Relaxed point defects in AsCsNa2 (Pmmn)

Each is one defect in a periodic cell, named by the atoms that it adds and removes. Nearby atoms may have rearranged, and its site needn't be the most stable one. Unless it was free, the lattice is the bulk crystal's, which may come from another functional.

Cs in place of one As atom (As11Cs13Na24, charge +3, atomic moments summing to 0.2 μB), relaxed in r2SCAN+rVV10:
48
Lattice="0 7.0924 -7.3744 0 7.0924 7.3744 15.1939 0 0" pbc="T T T"
As 5.078 7.045 -6.008
As 10.112 7.046 -6.012
Cs 7.609 7.064 -3.064
Cs 11.522 6.995 -2.75
Cs 3.722 6.995 -2.736
Cs 0.022 7.388 -2.681
As 7.593 3.393 -1.483
As 2.479 10.707 -1.483
As 7.595 10.725 -1.495
As 12.709 10.707 -1.486
As 2.5 3.408 -1.426
As 12.693 3.405 -1.433
Na 15.19 12.346 -1.06
Na 5.155 1.766 -0.966
Na 10.031 1.77 -0.967
Na 5.15 12.34 -0.972
Na 10.039 12.334 -0.971
Na 0.002 1.84 -0.925
Na 5.1 9.431 -0.675
Na 10.092 9.419 -0.689
Na -0.001 4.704 -0.585
Na 5.11 4.669 -0.633
Na 10.082 4.671 -0.65
Na 15.188 9.617 -0.344
Na 7.597 5.597 0.55
Na 2.543 5.584 0.639
Na 12.64 5.577 0.632
Na 2.562 8.558 0.615
Na 7.596 8.553 0.555
Na 12.623 8.555 0.613
Na 2.752 12.517 0.747
Na 12.44 12.519 0.744
Na 7.595 1.494 0.787
Na 2.782 1.61 0.791
Na 12.405 1.612 0.784
Na 7.597 12.613 0.779
As 5.07 7.067 1.116
As 10.118 7.064 1.109
As 15.189 7.096 1.19
Cs 10.051 10.512 3.049
Cs 5.137 3.604 3.054
Cs 10.057 3.606 3.051
Cs 15.192 3.858 3.059
Cs 5.144 10.514 3.053
Cs -0.001 10.395 3.183
Cs 2.663 7.093 4.009
Cs 7.602 7.059 3.971
Cs 12.529 7.093 4.005

Cs in place of one As atom (As11Cs13Na24, charge +1, atomic moments summing to 0.2 μB), relaxed in r2SCAN+rVV10:
48
Lattice="0 7.0924 -7.3744 0 7.0924 7.3744 15.1939 0 0" pbc="T T T"
As 5.159 7.063 -6.065
As 10.075 7.095 -6.135
Cs 15.081 7.043 -3.396
Cs 7.57 7.073 -3.126
Cs 3.568 7.005 -2.822
Cs 11.477 7.121 -2.82
As 12.654 3.556 -1.55
As 7.587 3.515 -1.487
As 2.552 10.632 -1.509
As 7.606 10.644 -1.484
As 2.529 3.43 -1.363
As 12.677 10.672 -1.441
Na 10.078 1.913 -1
Na 10.076 12.262 -0.994
Na 5.125 1.885 -0.927
Na 5.115 12.246 -0.94
Na 15.179 1.874 -0.697
Na 0.005 4.835 -0.73
Na 10.082 4.821 -0.66
Na 0.011 9.279 -0.748
Na 5.117 9.305 -0.705
Na 0.067 12.243 -0.707
Na 5.093 4.809 -0.637
Na 10.086 9.364 -0.628
Na 7.605 1.531 0.731
Na 2.522 5.563 0.693
Na 7.589 5.599 0.658
Na 12.673 5.57 0.654
Na 2.533 8.594 0.653
Na 7.593 8.557 0.68
Na 12.677 8.587 0.656
Na 7.611 12.649 0.723
Na 12.49 12.646 0.718
Na 2.73 1.482 0.803
Na 12.48 1.649 0.755
Na 2.731 12.519 0.843
As 0.005 7.073 1.185
As 5.059 7.085 1.255
As 10.13 7.074 1.257
Cs 5.12 3.57 3.037
Cs 10.118 3.555 3.032
Cs 10.075 10.605 3.017
Cs 5.081 10.58 3.052
Cs 0.006 3.944 3.17
Cs 0.044 10.185 3.182
Cs 2.602 7.065 4.149
Cs 7.591 7.078 4.136
Cs 12.627 7.092 4.12

Cs in place of one As atom (As11Cs13Na24, charge -1, atomic moments summing to 0.5 μB), relaxed in r2SCAN+rVV10:
48
Lattice="0 7.0924 -7.3744 0 7.0924 7.3744 15.1939 0 0" pbc="T T T"
As 5.162 6.948 -6.301
As 10.028 6.944 -6.277
Na -0.002 6.78 -5.599
Cs 7.603 6.966 -3.296
Cs 3.342 6.816 -3.224
Cs 11.835 6.835 -3.165
Cs 15.186 8.122 -2.081
As 2.707 10.492 -1.726
As 12.492 10.505 -1.702
As 7.604 3.479 -1.566
As 7.598 10.441 -1.598
As 12.61 3.45 -1.407
As 2.587 3.467 -1.434
Na 5.081 1.87 -1.056
Na 5.171 12.024 -1.093
Na 10.021 12.034 -1.09
Na 10.116 1.858 -1.024
Na 5.071 9.008 -0.865
Na 0.008 1.734 -0.826
Na 15.191 4.779 -0.791
Na 5.101 4.859 -0.777
Na 10.101 4.854 -0.756
Na 10.129 9.034 -0.833
Na 0.002 11.496 -0.819
Na 2.702 12.503 0.432
Na 7.595 1.406 0.549
Na 12.483 12.479 0.483
Na 2.538 5.595 0.647
Na 7.596 5.557 0.613
Na 2.332 8.679 0.572
Na 12.868 8.679 0.584
Na 7.594 12.497 0.583
Na 12.65 5.588 0.664
Na 7.6 8.529 0.652
Na 12.487 1.543 0.794
Na 2.712 1.553 0.751
As -0.001 6.997 1.3
As 5.072 7.02 1.279
As 10.125 7.026 1.291
Cs 5.122 3.431 2.893
Cs 10.066 3.449 2.917
Cs 4.995 10.504 2.907
Cs 10.192 10.497 2.946
Cs 15.187 3.916 3.05
Cs 15.192 10.116 3.295
Cs 2.546 6.959 4.143
Cs 7.591 7.001 4.122
Cs 12.663 6.968 4.182

Na in place of one As atom (As11Cs12Na25, charge +2), relaxed in r2SCAN+rVV10:
48
Lattice="0 7.0924 -7.3744 0 7.0924 7.3744 15.1939 0 0" pbc="T T T"
As 5.098 7.075 -5.994
As 10.093 7.078 -6.007
Na 0.001 7.087 -5.411
Cs 7.593 7.081 -3.022
Cs 3.116 7.08 -2.808
Cs 12.062 7.079 -2.812
As 2.527 3.501 -1.385
As 7.597 3.506 -1.379
As 12.67 3.505 -1.393
As 2.524 10.667 -1.4
As 7.597 10.653 -1.394
As 12.67 10.665 -1.405
Na 0 8.986 -0.954
Na 5.174 1.912 -0.914
Na 10.019 1.91 -0.926
Na 0 5.184 -0.942
Na 5.172 12.249 -0.925
Na 10.019 12.254 -0.932
Na 0.001 2.218 -0.789
Na 15.191 11.949 -0.784
Na 5.082 4.899 -0.652
Na 10.115 4.899 -0.651
Na 5.08 9.27 -0.655
Na 10.116 9.272 -0.655
Na 7.599 5.594 0.731
Na 7.599 8.571 0.726
Na 7.598 1.521 0.827
Na 2.836 1.652 0.782
Na 12.353 1.658 0.774
Na 2.506 5.561 0.775
Na 12.691 5.564 0.771
Na 2.504 8.608 0.757
Na 12.692 8.608 0.755
Na 2.84 12.491 0.782
Na 12.35 12.493 0.78
Na 7.599 12.625 0.815
As 0.001 7.091 1.316
As 5.047 7.086 1.333
As 10.149 7.087 1.334
Cs 5.14 3.563 3.118
Cs 10.063 3.564 3.12
Cs 0.006 3.857 3.147
Cs 0.006 10.321 3.149
Cs 5.139 10.599 3.127
Cs 10.064 10.598 3.128
Cs 2.578 7.087 4.213
Cs 7.6 7.085 4.152
Cs 12.632 7.087 4.209

Na in place of one As atom (As11Cs12Na25, charge -2, atomic moments summing to 0.4 μB), relaxed in r2SCAN+rVV10:
48
Lattice="0 7.0924 -7.3744 0 7.0924 7.3744 15.1939 0 0" pbc="T T T"
As 5.158 7.075 -6.1
As 10.042 7.077 -6.074
Na 15.19 7.061 -5.167
Cs 7.6 7.077 -3.117
Cs 3.163 7.076 -2.916
Cs 12.079 7.075 -2.878
As 12.576 3.533 -1.372
As 2.619 3.552 -1.415
As 7.592 3.574 -1.397
As 2.619 10.617 -1.447
As 7.6 10.591 -1.417
As 12.576 10.63 -1.417
Na 0.001 5.288 -1.182
Na 0.001 8.883 -1.206
Na 5.113 1.989 -0.884
Na 10.072 1.984 -0.866
Na 5.122 12.171 -0.906
Na 10.078 12.185 -0.868
Na -0.001 2.157 -0.655
Na 5.082 5.015 -0.702
Na 10.111 4.98 -0.663
Na 5.08 9.166 -0.7
Na 10.12 9.186 -0.669
Na 0.001 12.009 -0.667
Na 2.451 5.542 0.725
Na 2.443 8.644 0.716
Na 7.594 1.531 0.758
Na 2.685 1.59 0.778
Na 12.511 1.571 0.811
Na 12.75 5.545 0.776
Na 7.593 5.59 0.799
Na 7.597 8.586 0.787
Na 12.762 8.644 0.761
Na 2.696 12.569 0.773
Na 7.597 12.619 0.766
Na 12.511 12.556 0.794
As 0.007 7.089 1.267
As 5.051 7.091 1.416
As 10.136 7.089 1.41
Cs 5.036 3.516 3.068
Cs 10.155 3.518 3.096
Cs 5.031 10.646 3.081
Cs 10.157 10.643 3.111
Cs 15.192 3.928 3.261
Cs 15.191 10.233 3.286
Cs 2.513 7.087 4.284
Cs 7.59 7.088 4.259
Cs 12.651 7.086 4.336

Na in place of one As atom (As11Cs12Na25, charge -1, atomic moments summing to 0.5 μB), relaxed in r2SCAN+rVV10:
48
Lattice="0 7.0924 -7.3744 0 7.0924 7.3744 15.1939 0 0" pbc="T T T"
As 5.152 7.074 -6.085
As 10.045 7.078 -6.056
Na 0.003 7.076 -5.211
Cs 7.601 7.078 -3.11
Cs 3.093 7.076 -2.95
Cs 12.083 7.076 -2.896
As 2.606 3.545 -1.415
As 12.593 3.531 -1.379
As 7.598 3.567 -1.4
As 2.601 10.624 -1.443
As 7.601 10.599 -1.415
As 12.596 10.633 -1.416
Na 15.191 8.911 -1.156
Na 15.192 5.242 -1.129
Na 5.12 1.979 -0.885
Na 10.075 1.982 -0.871
Na 5.119 12.17 -0.905
Na 10.076 12.196 -0.873
Na 5.084 4.989 -0.682
Na 10.116 4.98 -0.665
Na 5.079 9.167 -0.704
Na 10.122 9.201 -0.664
Na 0.002 2.195 -0.634
Na 0.004 11.973 -0.637
Na 2.468 5.547 0.738
Na 2.455 8.646 0.724
Na 7.597 1.526 0.759
Na 2.709 1.603 0.776
Na 12.488 1.585 0.813
Na 12.73 5.548 0.768
Na 7.598 5.599 0.786
Na 7.599 8.581 0.779
Na 12.742 8.637 0.754
Na 12.487 12.541 0.807
Na 2.709 12.555 0.778
Na 7.596 12.628 0.769
As 0.004 7.087 1.247
As 5.056 7.091 1.404
As 10.142 7.091 1.412
Cs 5.045 3.516 3.066
Cs 10.141 3.526 3.098
Cs 5.041 10.646 3.076
Cs 10.144 10.636 3.111
Cs 15.191 3.932 3.251
Cs 15.189 10.229 3.272
Cs 7.6 7.088 4.249
Cs 2.524 7.086 4.276
Cs 12.683 7.085 4.306

One As vacancy (As23Cs24Na48, charge +2, atomic moments summing to 0.2 μB), relaxed in r2SCAN+rVV10:
95
Lattice="0 0 14.7488 -15.1939 0 0 0 -14.1848 7.3744" pbc="T T T"
Na -7.598 -1.535 0.814
Cs 0 -3.705 3.176
Cs -10.079 -3.579 3.164
Cs -5.118 -3.579 3.164
Cs -12.638 -7.12 4.258
Cs -7.597 -7.12 4.264
Cs -2.555 -7.12 4.257
As -7.597 -10.67 5.949
As -12.67 -10.699 5.985
As -2.525 -10.699 5.984
As -12.667 -3.583 5.985
As -7.597 -3.601 6.021
As -2.527 -3.583 5.983
Na -0.001 -12.081 6.437
Na -10.06 -12.217 6.484
Na -5.135 -12.216 6.483
Na -10.125 -9.184 6.608
Na -5.069 -9.182 6.606
Na 0 -9.101 6.569
Na -10.131 -5.138 6.596
Na -5.063 -5.139 6.594
Na -0.001 -5.088 6.634
Na 0 -2.051 6.568
Na -10.119 -2.147 6.673
Na -5.074 -2.146 6.67
Na -12.661 -8.641 8.141
Na -7.598 -8.638 8.125
Na -2.534 -8.64 8.139
Na -12.658 -5.629 8.148
Na -7.597 -5.637 8.146
Na -2.537 -5.629 8.146
Na -12.673 -1.518 8.133
Na -7.596 -1.507 8.121
Na -2.523 -1.52 8.131
Na -7.597 -12.644 8.177
Na -12.432 -12.546 8.167
Na -2.761 -12.548 8.166
As -5.061 -7.15 8.75
As -10.137 -0.001 8.703
As -5.057 -0.001 8.7
As -0.001 0 8.722
As -10.124 -14.183 8.777
As -5.071 -14.183 8.778
As -10.134 -7.15 8.752
As -0.001 -7.134 8.77
Cs -10.121 -3.583 10.44
Cs -5.075 -3.583 10.438
Cs -0.002 -3.573 10.412
Cs -10.075 -10.597 10.54
Cs -5.121 -10.597 10.54
Cs 0 -10.471 10.56
Cs -12.614 -0.004 11.545
Cs -7.596 -0.002 11.538
Cs -2.578 -0.004 11.544
Cs -12.629 -7.065 11.63
Cs -7.597 -7.061 11.636
Cs -2.564 -7.065 11.629
Cs -7.597 -14.181 11.72
Cs -12.356 -14.182 11.884
Cs -2.835 -14.181 11.881
As -7.598 -3.516 13.333
As -12.666 -10.605 13.359
As -7.597 -10.581 13.404
As -2.528 -10.605 13.357
As -12.669 -3.49 13.363
As -2.527 -3.492 13.36
Na -0.002 -2.107 13.808
Na -0.001 -5.085 13.945
Na -10.057 -1.964 13.853
Na -5.139 -1.966 13.852
Na -0.001 -12.135 13.955
Na -5.077 -12.039 14.047
Na 0.001 -9.096 14.006
Na -10.127 -9.044 13.973
Na -5.065 -9.043 13.972
Na -10.125 -5.002 13.986
Na -5.07 -5.003 13.983
Na -10.117 -12.039 14.051
Na -12.669 -12.665 15.515
Na -7.597 -12.682 15.504
Na -2.526 -12.664 15.515
Na -12.657 -8.553 15.508
Na -2.536 -8.553 15.508
Na -7.597 -8.545 15.539
Na -12.663 -5.549 15.522
Na -7.597 -5.546 15.515
Na -2.531 -5.549 15.521
Na -12.431 -1.639 15.535
Na -2.767 -1.64 15.532
As 0 -7.055 16.145
As -10.136 -7.032 16.131
As -5.058 -7.032 16.13
Cs -10.125 -10.6 17.817
Cs -5.073 -10.599 17.813
Cs -0.003 -10.613 17.786

One Na vacancy (As24Cs24Na47, charge -1), relaxed in r2SCAN+rVV10:
95
Lattice="0 0 14.7488 -15.1939 0 0 0 -14.1848 7.3744" pbc="T T T"
Na -7.602 -1.517 0.791
Na -2.525 -1.51 0.797
As -15.189 -0.01 1.379
As -10.128 -0.001 1.385
Cs -10.129 -3.516 3.131
Cs -5.047 -3.523 3.121
Cs -0.002 -3.524 3.138
Cs -12.658 -7.12 4.255
Cs -7.613 -7.118 4.27
Cs -2.526 -7.127 4.258
As -12.667 -10.637 6.004
As -7.598 -10.649 5.986
As -2.532 -10.642 6.004
As -7.581 -3.572 5.985
As -2.525 -3.567 6.002
As -12.653 -3.506 6.038
Na -10.131 -12.152 6.596
Na 0 -12.165 6.598
Na -5.063 -12.141 6.612
Na -15.19 -9.14 6.629
Na -10.135 -9.139 6.581
Na -5.06 -9.125 6.595
Na -10.13 -5.058 6.609
Na -5.066 -5.08 6.618
Na 0.001 -5.088 6.61
Na -5.041 -2.038 6.567
Na -15.189 -2.087 6.734
Na -10.091 -2.053 6.671
Na -12.662 -12.664 8.161
Na -7.598 -12.686 8.152
Na -2.53 -12.678 8.168
Na -12.659 -8.641 8.207
Na -7.599 -8.628 8.162
Na -2.529 -8.639 8.188
Na -12.66 -5.591 8.157
Na -7.598 -5.597 8.162
Na -2.534 -5.602 8.167
Na -7.526 -1.561 8.173
Na -2.586 -1.543 8.199
Na -12.605 -1.247 8.153
As -5.062 -14.181 8.777
As -10.123 -7.104 8.752
As -5.067 -7.114 8.781
As 0.001 -7.107 8.766
As -10.006 -0.092 8.854
As -0.076 -0.159 8.955
Cs -10.053 -10.682 10.524
Cs -5.127 -10.661 10.508
Cs -15.157 -3.569 10.501
Cs -5.055 -3.565 10.497
Cs -10.169 -3.549 10.489
Cs -0.031 -10.739 10.599
Cs -12.665 -14.177 11.581
Cs -12.692 -7.078 11.631
Cs -7.605 -7.086 11.635
Cs -2.49 -7.1 11.643
Cs -7.628 -14.151 11.691
Cs -2.402 -14.121 11.701
As -12.585 -10.489 13.189
As -2.649 -10.556 13.289
As -7.628 -10.651 13.434
As -12.661 -3.541 13.374
As -7.594 -3.534 13.356
As -2.538 -3.546 13.38
Na -10.078 -9.111 13.944
Na -10.132 -2.007 13.947
Na -0.001 -2.019 13.929
Na -5.047 -12.099 14.036
Na -0.052 -9.396 13.989
Na -5.129 -9.078 13.969
Na 0 -5.057 13.982
Na -10.128 -5.044 13.975
Na -5.064 -5.045 13.98
Na -5.06 -2.024 13.985
Na -10.409 -12.18 14.244
Na -13.931 -12.416 14.755
Na -2.254 -12.66 15.272
Na -12.665 -8.553 15.408
Na -7.611 -12.726 15.486
Na -2.562 -8.589 15.47
Na -12.659 -5.55 15.538
Na -7.595 -5.563 15.525
Na -2.531 -5.582 15.533
Na -12.664 -1.502 15.507
Na -7.61 -8.606 15.585
As -5.029 -14.177 16.084
As -10.133 -7.079 16.139
As -0.005 -7.137 16.103
As -5.076 -7.07 16.157
Cs -10.257 -10.714 17.808
Cs -5.027 -10.683 17.821
Cs -15.186 -10.657 17.93
Cs -12.629 -14.093 18.914
Cs -7.532 -14.171 19.003
Cs -2.602 -14.148 18.991
